Relaxed structures from a DFT study of Ge on Se's site in free-standing monolayer InSe

They can include metastable forms and reference structures, such as a clean host or a free molecule. Learned potentials proposed many of the starting structures, and made any amorphous part.

A slab (GeIn72Se71, charge +1, net moment 1 μB), relaxed in HSE06:
144
Lattice="24.2335 0 0 -12.1167 20.9868 0 0 0 21" pbc="T T F"
Se 0.002 2.491 7.484
Se -2.066 5.999 7.579
Se 2.067 6.001 7.573
Se 0 9.435 7.723
Se 4.127 2.259 7.754
Se 8.101 2.322 7.84
Se 16.134 2.322 7.843
Se 20.109 2.259 7.762
Se 6.087 5.836 7.789
Se 10.108 5.831 7.836
Se 14.126 5.83 7.837
Se 18.147 5.835 7.791
Se -4.075 9.402 7.773
Se 4.075 9.404 7.772
Se 8.096 9.352 7.837
Se 16.138 9.352 7.838
Se -2.035 12.889 7.823
Se 2.035 12.889 7.823
Se 12.118 2.33 7.853
Se 12.117 9.343 7.86
Se -6.09 12.882 7.867
Se 6.09 12.882 7.867
Se 10.113 12.859 7.906
Se 14.121 12.859 7.906
Se -4.067 16.359 7.891
Se 0 16.358 7.864
Se 4.068 16.359 7.892
Se -6.09 19.828 7.93
Se -2.026 19.828 7.872
Se 2.027 19.828 7.873
Se 6.091 19.829 7.933
Se -8.137 16.395 7.974
Se 8.137 16.395 7.976
Se 12.116 16.372 8.005
Se -10.194 19.912 8.106
Se 10.195 19.912 8.108
In -2.075 3.628 8.679
In 2.082 3.631 8.677
In 0.002 7.066 8.868
In -4.065 7.057 8.981
In 4.064 7.057 8.978
In -2.032 10.539 9.025
In 2.033 10.539 9.024
In 8.083 0.011 9.13
In 12.117 0.006 9.119
In 16.151 0.011 9.133
In 0.001 0.414 9.143
In 6.082 3.511 9.051
In 10.106 3.505 9.103
In 14.128 3.505 9.104
In 18.152 3.511 9.055
In 8.092 7.011 9.072
In 12.117 7.003 9.1
In 16.141 7.011 9.074
In -6.08 10.531 9.084
In 6.08 10.531 9.083
In 10.103 10.503 9.122
In 14.131 10.503 9.123
In -4.05 14.017 9.119
In 0 14.017 9.091
In 4.05 14.017 9.119
In -2.023 17.502 9.131
In 2.023 17.502 9.132
In 4.045 0.029 9.202
In 20.189 0.027 9.207
In -8.096 14.019 9.162
In 8.096 14.019 9.162
In 12.117 13.999 9.196
In -6.064 17.503 9.191
In 6.064 17.502 9.192
In 10.131 17.527 9.293
In 14.103 17.527 9.292
Ge 0.003 1.834 11.436
In 2.16 3.517 11.508
In 22.076 3.512 11.514
In 0.001 6.977 11.664
In -4.032 6.983 11.782
In 4.031 6.983 11.78
In -2.016 10.481 11.824
In 2.016 10.481 11.823
In 8.088 -0.002 11.93
In 12.116 -0.001 11.919
In 16.144 -0.002 11.932
In 6.068 3.495 11.855
In 10.097 3.499 11.903
In 14.136 3.499 11.904
In 18.165 3.496 11.859
In 8.077 6.99 11.872
In 12.117 6.987 11.901
In 16.156 6.99 11.874
In 6.046 10.467 11.883
In 10.092 10.467 11.923
In 14.141 10.467 11.923
In 18.188 10.467 11.883
In -4.029 13.976 11.919
In 0 13.982 11.891
In 4.029 13.975 11.919
In -2.015 17.483 11.931
In 2.014 17.483 11.932
In 8.056 13.938 11.96
In 12.117 13.932 11.997
In 16.177 13.938 11.959
In -6.043 17.47 11.988
In 6.043 17.47 11.989
In -8.078 20.971 12.008
In 8.077 20.969 12.013
In 10.083 17.369 12.088
In 14.15 17.37 12.086
Se -1.966 5.723 12.914
Se 1.967 5.724 12.916
Se 0 9.244 13.019
In 12.113 20.785 12.973
Se 3.951 2.398 13.08
Se 20.281 2.397 13.084
Se 6.019 5.829 13.085
Se 10.084 5.83 13.149
Se 14.148 5.83 13.15
Se 18.214 5.83 13.088
Se -4.004 9.276 13.088
Se 4.004 9.275 13.087
Se -2.004 12.78 13.134
Se 2.004 12.779 13.134
Se 8.057 2.346 13.156
Se 12.116 2.338 13.164
Se 16.175 2.346 13.159
Se 8.056 9.302 13.15
Se 12.117 9.306 13.172
Se 16.178 9.303 13.151
Se -6.024 12.773 13.179
Se 6.024 12.773 13.179
Se 10.078 12.777 13.218
Se 14.155 12.777 13.218
Se -4.014 16.297 13.203
Se -0.001 16.301 13.173
Se 4.013 16.296 13.204
Se -6.035 19.824 13.224
Se -2.015 19.821 13.184
Se 2.013 19.82 13.185
Se 6.033 19.823 13.227
Se -8.022 16.244 13.266
Se 8.021 16.243 13.267
Se 12.117 16.237 13.332
Se -9.885 19.629 13.511
Se 9.882 19.626 13.516

A slab (GeIn72Se71, charge +1, net moment 1 μB), relaxed in HSE06:
144
Lattice="24.2335 0 0 -12.1167 20.9868 0 0 0 21" pbc="T T F"
In -2.04 3.53 7.16
Se 0.338 2.35 7.293
Se 2.138 6.021 7.474
Se -2.052 6.162 7.512
Se 4.238 2.253 7.698
Se 0.032 9.47 7.735
Se 6.13 5.847 7.826
Se -4.095 9.403 7.825
Se 4.104 9.434 7.825
Se 8.185 2.315 7.896
Se 10.14 5.833 7.931
Se 18.112 5.755 7.943
Se 8.115 9.371 7.923
Se -2.02 12.9 7.893
Se 2.067 12.929 7.908
Se 12.193 2.328 8.003
Se 14.144 5.813 8.006
Se 12.123 9.347 7.974
Se 16.134 9.342 7.959
Se -6.091 12.884 7.959
Se 6.108 12.916 7.978
Se 10.11 12.882 8.025
Se 14.117 12.87 8.017
Se -4.038 16.358 7.976
Se 0.042 16.381 7.983
Se -6.04 19.81 7.97
Se -1.966 19.829 7.98
Se 16.259 2.327 8.109
Se -8.129 16.391 8.054
Se 4.114 16.419 8.06
Se 12.099 16.397 8.133
Se 2.111 19.866 8.093
Se 8.141 16.444 8.167
Se -10.193 19.902 8.16
Se 6.185 19.961 8.242
Se 10.126 19.973 8.268
In 2.227 3.679 8.676
In 0.09 7.052 8.801
In 20.163 7.038 9.013
In 4.073 7.056 8.979
In -2.018 10.522 9.049
In 0.017 0.477 9.149
In 6.13 3.499 9.061
In 8.106 7.018 9.143
In 2.047 10.553 9.07
In 8.11 0.009 9.195
In 4.077 0.055 9.179
Se 20.577 2.63 9.249
In 10.144 3.509 9.202
In 12.117 7.011 9.226
In 16.143 7.026 9.227
In -6.069 10.534 9.175
In 6.093 10.545 9.166
In 10.107 10.517 9.229
In 14.128 10.516 9.236
In -4.036 14.013 9.198
In 0.014 14.02 9.177
In 4.069 14.04 9.236
In -2.003 17.501 9.236
In 12.143 0.009 9.276
In 14.171 3.5 9.292
In -8.089 14.028 9.262
In 8.102 14.036 9.299
In 12.117 14.015 9.313
In -6.047 17.504 9.259
In 2.043 17.511 9.299
In 16.188 0.038 9.435
In -10.108 17.545 9.376
In 6.086 17.557 9.399
In 18.041 3.65 9.516
In 10.154 17.572 9.457
In 8.157 20.915 9.705
Ge -0.04 1.877 11.419
In 2.107 3.473 11.461
In 21.898 3.12 11.627
In 0.002 6.884 11.587
In 3.985 6.94 11.785
In 20.133 6.953 11.811
In -2.021 10.44 11.845
In 6.052 3.486 11.863
In 8.058 6.988 11.941
In 1.99 10.429 11.866
In 4.034 0.002 11.987
In 10.071 3.501 12.001
In 12.093 6.996 12.025
In 16.145 7.001 12.035
In 6.032 10.452 11.964
In 10.082 10.471 12.031
In 14.13 10.482 12.036
In 18.188 10.464 11.975
In 4.009 13.937 12.034
In -4.028 13.961 11.998
In -0.01 13.951 11.976
In -2.026 17.469 12.035
In -4.047 20.983 11.995
In 14.099 3.488 12.099
In 8.051 13.931 12.095
In 12.113 13.94 12.112
In 16.176 13.951 12.061
In -6.048 17.471 12.057
In 1.991 17.453 12.096
In -0.033 20.977 12.075
In 6.006 17.446 12.198
In 14.148 17.389 12.167
In 3.992 20.974 12.236
In 18.026 3.513 12.299
In 10.089 17.404 12.264
In 8.014 20.841 12.491
Se -2.034 5.533 12.665
Se 1.927 5.674 12.91
Se -0.033 9.133 13.001
In 12.045 20.842 12.973
Se 3.931 2.406 13.051
Se 5.985 5.815 13.102
Se -3.995 9.237 13.132
Se 3.983 9.228 13.119
Se 8.021 2.346 13.214
Se 10.053 5.833 13.247
Se 8.041 9.293 13.237
Se -2.013 12.725 13.191
Se 1.978 12.715 13.211
Se 12.056 2.335 13.312
Se 14.122 5.847 13.293
Se 18.205 5.927 13.324
Se 12.107 9.318 13.287
Se 16.17 9.332 13.267
Se 6.013 12.746 13.29
Se -6.023 12.771 13.269
Se 10.081 12.775 13.339
Se 14.157 12.791 13.327
Se -4.031 16.281 13.286
Se -0.035 16.256 13.292
Se -6.072 19.835 13.264
Se -2.062 19.804 13.292
Se 20.14 2.33 13.422
Se 3.976 16.234 13.364
Se 8.03 16.235 13.417
Se 12.139 16.242 13.447
Se -8.024 16.265 13.355
Se 1.941 19.779 13.379
Se 16.034 2.32 13.506
Se -9.932 19.706 13.494
Se 5.918 19.721 13.58
Se 9.96 19.584 13.84

A slab (GeIn72Se71, charge +1, net moment 1 μB), relaxed in HSE06:
144
Lattice="24.2335 0 0 -12.1167 20.9868 0 0 0 21" pbc="T T F"
Se 0.059 2.491 7.465
Se 2.081 6.022 7.48
Se -2.053 5.978 7.618
Se 4.155 2.262 7.653
Se 6.095 5.842 7.74
Se -4.07 9.391 7.748
Se 0.002 9.433 7.691
Se 4.081 9.413 7.735
Se 8.123 2.319 7.786
Se 12.133 2.327 7.82
Se 16.15 2.32 7.829
Se 20.13 2.256 7.819
Se 10.118 5.832 7.796
Se 14.134 5.828 7.813
Se 18.151 5.829 7.77
Se 12.123 9.344 7.827
Se 16.143 9.348 7.815
Se 8.102 9.357 7.797
Se -6.086 12.875 7.838
Se -2.032 12.881 7.795
Se 2.038 12.891 7.791
Se 6.094 12.887 7.834
Se 0.006 16.355 7.833
Se -2.014 19.823 7.832
Se 10.115 12.862 7.873
Se 14.123 12.859 7.874
Se -8.133 16.389 7.931
Se -4.062 16.353 7.853
Se 4.073 16.36 7.867
Se -6.076 19.822 7.874
Se 2.039 19.828 7.851
Se 6.102 19.832 7.926
Se 8.141 16.401 7.958
Se 12.114 16.373 7.973
Se -10.188 19.908 8.059
Se 10.206 19.922 8.103
In 2.158 3.674 8.644
In -2.01 3.591 8.657
In 0.054 7.066 8.838
In 4.061 7.055 8.924
In 6.09 3.502 8.983
In 8.097 7.012 9.027
In -4.076 7.058 8.974
In -2.027 10.532 8.999
In 2.037 10.539 8.99
In 6.087 10.533 9.046
In 4.06 0.049 9.123
In 8.091 0.01 9.081
In 12.121 0.004 9.088
In 16.156 0.009 9.12
In 0.034 0.415 9.127
In 10.115 3.505 9.061
In 14.134 3.503 9.08
In 18.144 3.524 9.062
In 12.119 7.004 9.068
In 16.144 7.009 9.053
In -6.074 10.527 9.059
In 10.107 10.504 9.088
In 14.133 10.504 9.093
In -8.093 14.018 9.129
In -4.047 14.014 9.087
In 0.003 14.014 9.061
In 4.053 14.015 9.089
In 8.099 14.018 9.133
In -6.061 17.503 9.145
In -2.02 17.499 9.095
In 2.025 17.499 9.106
In 20.2 -0.002 9.227
In 12.119 13.999 9.164
In 6.064 17.499 9.175
In 14.112 17.526 9.248
In 10.138 17.53 9.272
Ge 0.066 1.845 11.416
In 2.19 3.538 11.436
In 22.112 3.435 11.564
In 0.03 6.969 11.633
In 4.019 6.971 11.73
In 6.072 3.491 11.789
In 8.078 6.989 11.826
In 20.183 6.983 11.77
In -2.015 10.474 11.798
In 2.015 10.474 11.789
In 6.047 10.462 11.845
In 4.032 0.003 11.93
In 8.081 -0.001 11.881
In 10.097 3.499 11.86
In 14.13 3.497 11.881
In 18.142 3.503 11.862
In 12.114 6.987 11.868
In 16.153 6.991 11.855
In -6.044 10.468 11.86
In 10.093 10.466 11.888
In 14.14 10.47 11.893
In 8.054 13.93 11.93
In 16.174 13.946 11.927
In -4.03 13.977 11.887
In -0.002 13.977 11.86
In 4.026 13.967 11.889
In -6.049 17.475 11.942
In -2.02 17.482 11.895
In 2.008 17.477 11.906
In -0.01 20.984 11.888
In 4.015 20.98 11.92
In 12.116 13.932 11.965
In 14.143 17.379 12.041
In 6.032 17.46 11.972
In 8.054 20.943 12.03
In 10.076 17.364 12.066
Se -1.965 5.712 12.852
Se 1.976 5.716 12.901
In 12.042 20.797 12.947
Se 3.965 2.403 13.021
Se 6.019 5.823 13.024
Se 0.001 9.237 12.99
Se 4.006 9.266 13.042
Se 8.056 2.346 13.105
Se 12.108 2.335 13.132
Se 20.249 2.382 13.082
Se 10.081 5.828 13.11
Se 14.142 5.83 13.123
Se 18.204 5.835 13.09
Se -4.004 9.277 13.071
Se 8.057 9.298 13.112
Se 12.116 9.306 13.14
Se 16.176 9.306 13.125
Se -6.027 12.778 13.148
Se -2.007 12.777 13.102
Se 2.001 12.772 13.102
Se 6.022 12.765 13.149
Se -0.009 16.297 13.143
Se -2.028 19.819 13.145
Se 16.158 2.34 13.151
Se 10.08 12.775 13.187
Se 14.155 12.78 13.186
Se 8.016 16.233 13.242
Se -8.028 16.256 13.227
Se -4.022 16.3 13.165
Se 4.002 16.284 13.181
Se -6.054 19.833 13.166
Se 1.997 19.814 13.161
Se 6.004 19.805 13.228
Se 12.12 16.238 13.3
Se -9.919 19.663 13.423
Se 9.853 19.601 13.535

A slab (GeIn72Se71), relaxed in HSE06:
144
Lattice="24.2335 0 0 -12.1167 20.9868 0 0 0 21" pbc="T T F"
Se 8.08 2.329 7.824
Se 12.117 2.327 7.814
Se 16.154 2.329 7.824
Se 6.055 5.827 7.831
Se 10.097 5.829 7.81
Se 14.137 5.829 7.81
Se 18.179 5.827 7.831
Se -4.037 9.331 7.824
Se 4.038 9.331 7.824
Se 8.077 9.327 7.81
Se 12.117 9.327 7.805
Se 16.157 9.327 7.81
Se -6.054 12.827 7.814
Se -2.018 12.823 7.828
Se 2.018 12.823 7.828
Se 6.055 12.828 7.814
Se 10.097 12.826 7.81
Se 14.137 12.826 7.81
Se -8.074 16.323 7.824
Se -4.04 16.325 7.828
Se 0 16.323 7.826
Se 4.04 16.325 7.828
Se 8.075 16.323 7.824
Se 12.117 16.328 7.831
Se -2.022 19.82 7.828
Se 2.022 19.821 7.828
Se 4.041 2.328 7.855
Se 20.194 2.329 7.856
Se -2.017 5.832 7.856
Se 2.017 5.833 7.855
Se 0 9.316 7.854
Se -10.093 19.822 7.855
Se -6.068 19.827 7.854
Se 6.069 19.827 7.854
Se 10.094 19.822 7.855
Se 0 2.332 8.002
In 4.033 0.004 9.118
In 8.081 0.003 9.088
In 12.117 0 9.077
In 16.153 0.003 9.088
In 20.201 0.004 9.119
In 6.068 3.497 9.087
In 10.102 3.499 9.067
In 14.132 3.499 9.068
In 18.166 3.497 9.087
In -4.042 7.004 9.087
In 0 6.988 9.119
In 4.043 7.005 9.087
In 8.081 6.998 9.068
In 12.117 6.997 9.061
In 16.153 6.998 9.068
In -6.061 10.497 9.068
In -2.023 10.495 9.088
In 2.024 10.495 9.088
In 6.062 10.497 9.068
In 10.099 10.493 9.061
In 14.135 10.493 9.061
In -8.076 13.987 9.068
In -4.039 13.991 9.077
In 0 13.992 9.081
In 4.04 13.991 9.077
In 8.077 13.987 9.068
In 12.117 13.987 9.068
In -10.091 17.481 9.087
In -6.059 17.485 9.088
In -2.018 17.489 9.081
In 2.019 17.489 9.081
In 6.059 17.485 9.088
In 10.092 17.481 9.087
In 2.07 3.527 9.166
In 22.165 3.526 9.168
In 12.117 20.929 9.166
In 4.038 0.001 11.92
In 8.088 0.002 11.887
In 12.117 0 11.877
In 16.146 0.002 11.887
In 20.196 0 11.921
In 6.114 3.504 11.884
In 10.114 3.501 11.866
In 14.12 3.501 11.866
In 18.12 3.505 11.885
In 0 6.995 11.921
In 4.072 7.04 11.885
In 8.091 7.003 11.867
In 12.117 7 11.86
In 16.142 7.003 11.867
In 20.161 7.04 11.885
In -2.026 10.501 11.887
In 2.026 10.501 11.887
In 6.07 10.506 11.866
In 10.101 10.491 11.86
In 14.133 10.491 11.86
In 18.164 10.506 11.866
In -4.039 13.991 11.877
In 0 13.994 11.88
In 4.039 13.991 11.877
In 8.073 13.975 11.866
In 12.117 13.976 11.867
In 16.161 13.975 11.866
In 10.076 17.438 11.885
In 14.158 17.438 11.885
In -6.055 17.479 11.887
In -2.017 17.487 11.879
In 2.017 17.487 11.88
In 6.055 17.479 11.887
In 2.17 3.584 11.999
In 22.064 3.584 12.001
In 12.117 20.814 11.999
Ge 0 2.332 12.647
Se 8.12 2.332 13.142
Se 12.117 2.331 13.13
Se 16.113 2.332 13.143
Se 6.08 5.842 13.131
Se 10.106 5.833 13.12
Se 14.128 5.833 13.12
Se 18.154 5.842 13.131
Se 0 9.345 13.141
Se 8.085 9.333 13.12
Se 12.117 9.327 13.116
Se 16.149 9.333 13.12
Se -4.06 9.364 13.143
Se 4.061 9.364 13.143
Se -6.058 12.826 13.13
Se -2.019 12.834 13.136
Se 2.019 12.834 13.136
Se 6.058 12.825 13.13
Se 10.096 12.816 13.12
Se 14.138 12.816 13.12
Se -8.057 16.286 13.143
Se -4.031 16.319 13.136
Se 0 16.323 13.136
Se 4.032 16.319 13.136
Se 8.057 16.286 13.143
Se 12.117 16.298 13.131
Se -6.043 19.812 13.141
Se -2.012 19.817 13.136
Se 2.013 19.817 13.136
Se 6.043 19.812 13.141
Se 4.149 2.328 13.195
Se 20.084 2.328 13.195
Se -2.072 5.928 13.195
Se 2.072 5.927 13.195
Se -10.039 19.727 13.195
Se 10.039 19.727 13.195

A slab (GeIn72Se71), relaxed in HSE06:
144
Lattice="24.2335 0 0 -12.1167 20.9868 0 0 0 21" pbc="T T F"
Se -2.067 5.995 7.505
Se 2.07 5.994 7.505
Se 0.003 2.52 7.643
Se 4.13 2.257 7.685
Se 20.107 2.257 7.687
Se -4.077 9.402 7.737
Se 0.002 9.414 7.701
Se 4.081 9.402 7.737
Se 8.111 2.315 7.793
Se 12.119 2.322 7.802
Se 16.127 2.314 7.794
Se 6.083 5.832 7.752
Se 10.11 5.831 7.787
Se 14.127 5.831 7.787
Se 18.153 5.833 7.75
Se 8.1 9.356 7.794
Se 12.119 9.35 7.817
Se 16.137 9.356 7.795
Se -6.093 12.887 7.834
Se -2.034 12.882 7.788
Se 2.038 12.882 7.788
Se 6.097 12.887 7.834
Se 0.002 16.349 7.83
Se -2.025 19.819 7.834
Se 2.029 19.819 7.835
Se 10.118 12.871 7.876
Se 14.119 12.871 7.876
Se -4.07 16.356 7.861
Se 4.074 16.356 7.862
Se -6.099 19.829 7.909
Se 6.102 19.828 7.907
Se -8.146 16.409 7.955
Se 8.15 16.41 7.956
Se 12.119 16.395 7.996
Se -10.248 19.968 8.18
Se 10.251 19.969 8.181
In 2.146 3.675 8.764
In 22.094 3.675 8.765
In 0.001 7.014 8.824
In -4.033 7.038 8.933
In 4.035 7.039 8.934
In 6.065 3.488 8.996
In 18.173 3.49 8.996
In 8.086 7.006 9.023
In 12.118 7.003 9.05
In 16.151 7.006 9.023
In -6.076 10.529 9.044
In -2.029 10.523 8.988
In 2.033 10.523 8.988
In 6.081 10.528 9.044
In 8.081 0.009 9.091
In 12.118 0.002 9.075
In 16.157 0.009 9.092
In 10.108 3.501 9.05
In 14.13 3.501 9.051
In 10.104 10.509 9.081
In 14.134 10.509 9.081
In -8.096 14.031 9.131
In -4.047 14.012 9.084
In 0.002 14.006 9.056
In 4.051 14.011 9.085
In 8.1 14.031 9.131
In -2.022 17.496 9.096
In 2.027 17.496 9.096
In 4.039 0.066 9.179
In 20.196 0.066 9.179
In 12.119 14.019 9.169
In -6.066 17.508 9.165
In 6.07 17.509 9.165
In -10.13 17.565 9.284
In 10.135 17.566 9.284
In 0.002 0.509 9.37
In 2.171 3.444 11.542
In 22.069 3.443 11.542
In 0.001 6.909 11.634
Ge 0.004 1.937 11.69
In -3.996 6.945 11.737
In 3.998 6.945 11.738
In 6.081 3.478 11.801
In 10.106 3.495 11.849
In 14.131 3.495 11.849
In 18.156 3.48 11.801
In 8.074 6.985 11.82
In 12.118 6.986 11.849
In 16.163 6.985 11.82
In -6.038 10.455 11.841
In -2.011 10.457 11.784
In 2.015 10.457 11.785
In 6.042 10.455 11.841
In 10.092 10.468 11.88
In 14.145 10.468 11.88
In 8.054 13.938 11.928
In 16.184 13.938 11.927
In -4.023 13.964 11.883
In 0.002 13.966 11.855
In 4.027 13.963 11.884
In -2.012 17.474 11.895
In 2.016 17.474 11.895
In -4.023 20.981 11.891
In 0.001 20.981 11.875
In 4.027 20.981 11.891
In 4.049 0.005 11.989
In 20.186 0.003 11.99
In 12.119 13.941 11.968
In -6.039 17.467 11.96
In 6.043 17.467 11.961
In 10.081 17.376 12.072
In 14.157 17.376 12.072
Se -1.973 5.713 12.919
Se 1.975 5.713 12.92
Se 6.027 5.822 13.023
Se 18.209 5.823 13.025
Se 0.002 9.216 12.965
Se -4.006 9.259 13.039
Se 4.01 9.259 13.039
Se 8.086 2.343 13.109
Se 12.119 2.333 13.115
Se 16.152 2.344 13.108
Se 4.042 2.393 13.096
Se 20.196 2.393 13.094
Se 10.089 5.829 13.094
Se 14.148 5.829 13.094
Se 8.061 9.297 13.105
Se 12.119 9.304 13.124
Se 16.176 9.298 13.104
Se -6.019 12.762 13.141
Se -2.001 12.763 13.095
Se 2.005 12.763 13.096
Se 6.023 12.762 13.141
Se 0.002 16.288 13.135
Se -2.006 19.811 13.143
Se 2.01 19.812 13.142
In 12.119 20.812 13.052
Se 10.079 12.774 13.181
Se 14.158 12.774 13.181
Se -8.011 16.233 13.242
Se 8.015 16.233 13.242
Se -4.006 16.285 13.168
Se 4.009 16.284 13.169
Se -6.017 19.815 13.193
Se 6.02 19.814 13.196
Se 12.119 16.235 13.315
Se -9.862 19.619 13.495
Se 9.866 19.62 13.495

A slab (GeIn72Se71), relaxed in HSE06:
144
Lattice="24.2335 0 0 -12.1167 20.9868 0 0 0 21" pbc="T T F"
Se -2.068 5.991 7.506
Se 2.07 5.991 7.504
Se 0.001 2.514 7.639
Se 4.128 2.255 7.685
Se 20.106 2.254 7.683
Se -4.079 9.4 7.736
Se 0.001 9.411 7.7
Se 4.08 9.399 7.737
Se 8.109 2.312 7.794
Se 12.117 2.32 7.803
Se 16.126 2.312 7.794
Se 6.082 5.83 7.753
Se 10.109 5.828 7.788
Se 14.126 5.828 7.788
Se 18.152 5.83 7.753
Se 12.117 9.348 7.818
Se 8.099 9.354 7.796
Se 16.136 9.354 7.796
Se -6.095 12.885 7.835
Se -2.035 12.879 7.789
Se 2.037 12.879 7.789
Se 6.096 12.885 7.835
Se 0 16.347 7.829
Se -2.027 19.817 7.834
Se 2.028 19.817 7.835
Se 10.117 12.87 7.88
Se 14.117 12.869 7.879
Se -4.072 16.354 7.862
Se 4.073 16.354 7.862
Se -6.101 19.826 7.91
Se 6.102 19.826 7.908
Se -8.149 16.408 7.958
Se 8.15 16.408 7.959
Se 12.117 16.394 7.997
Se -10.25 19.965 8.184
Se 10.25 19.965 8.185
In 2.142 3.67 8.762
In 22.092 3.669 8.762
In 0.001 7.013 8.824
In -4.034 7.037 8.934
In 4.034 7.036 8.934
In 6.063 3.486 8.996
In 18.172 3.486 8.996
In 8.085 7.004 9.024
In 16.149 7.004 9.024
In -6.078 10.526 9.045
In -2.03 10.52 8.989
In 2.031 10.521 8.989
In 6.079 10.527 9.045
In 8.079 0.006 9.092
In 12.117 -0.001 9.074
In 16.156 0.006 9.092
In 10.106 3.499 9.051
In 14.129 3.499 9.051
In 12.117 7 9.051
In 10.103 10.506 9.083
In 14.132 10.506 9.083
In -8.098 14.03 9.133
In -4.049 14.009 9.085
In 0.001 14.004 9.056
In 4.05 14.009 9.084
In 8.098 14.029 9.133
In -2.024 17.494 9.096
In 2.025 17.493 9.096
In 4.038 0.065 9.181
In 20.195 0.065 9.179
In 12.118 14.02 9.172
In -6.068 17.506 9.167
In 6.069 17.506 9.166
In -10.133 17.564 9.289
In 10.134 17.563 9.289
In 0 0.508 9.374
In 2.169 3.441 11.541
In 22.066 3.439 11.541
In 0.001 6.907 11.633
Ge 0.001 1.935 11.69
In -3.997 6.944 11.738
In 3.997 6.943 11.738
In 6.078 3.476 11.801
In 10.104 3.493 11.85
In 14.13 3.492 11.849
In 18.158 3.476 11.801
In 8.073 6.983 11.821
In 16.162 6.983 11.821
In -2.012 10.454 11.785
In 2.013 10.454 11.785
In 6.041 10.453 11.842
In 18.195 10.453 11.842
In 12.117 6.983 11.85
In 10.091 10.464 11.882
In 14.143 10.464 11.882
In 8.052 13.935 11.929
In 16.183 13.935 11.929
In -4.024 13.961 11.884
In 0.001 13.964 11.854
In 4.026 13.961 11.884
In -2.013 17.472 11.895
In 2.014 17.471 11.895
In -4.024 20.979 11.891
In 0 20.979 11.875
In 4.026 20.979 11.891
In 4.05 0.003 11.991
In 20.184 0.003 11.99
In 12.118 13.939 11.972
In -6.04 17.464 11.963
In 6.042 17.465 11.962
In 10.08 17.372 12.077
In 14.155 17.372 12.077
Se -1.973 5.71 12.917
Se 1.975 5.71 12.919
Se 6.026 5.82 13.024
Se 18.209 5.819 13.024
Se 0.001 9.213 12.966
Se -4.007 9.257 13.04
Se 4.009 9.256 13.039
Se 8.083 2.341 13.109
Se 12.117 2.331 13.116
Se 16.152 2.341 13.108
Se 4.038 2.392 13.097
Se 20.196 2.391 13.097
Se 10.088 5.826 13.096
Se 14.147 5.826 13.095
Se 8.059 9.295 13.106
Se 12.117 9.301 13.126
Se 16.176 9.295 13.105
Se -6.02 12.759 13.143
Se -2.002 12.76 13.095
Se 2.003 12.761 13.095
Se 6.021 12.759 13.143
Se 0 16.285 13.135
Se -2.007 19.809 13.143
Se 2.009 19.809 13.142
In 12.118 20.811 13.054
Se 10.078 12.771 13.182
Se 14.157 12.771 13.183
Se -8.011 16.23 13.246
Se 8.012 16.23 13.245
Se -4.006 16.282 13.169
Se 4.007 16.282 13.169
Se -6.017 19.812 13.195
Se 6.019 19.813 13.196
Se 12.117 16.232 13.322
Se -9.864 19.617 13.496
Se 9.865 19.619 13.494
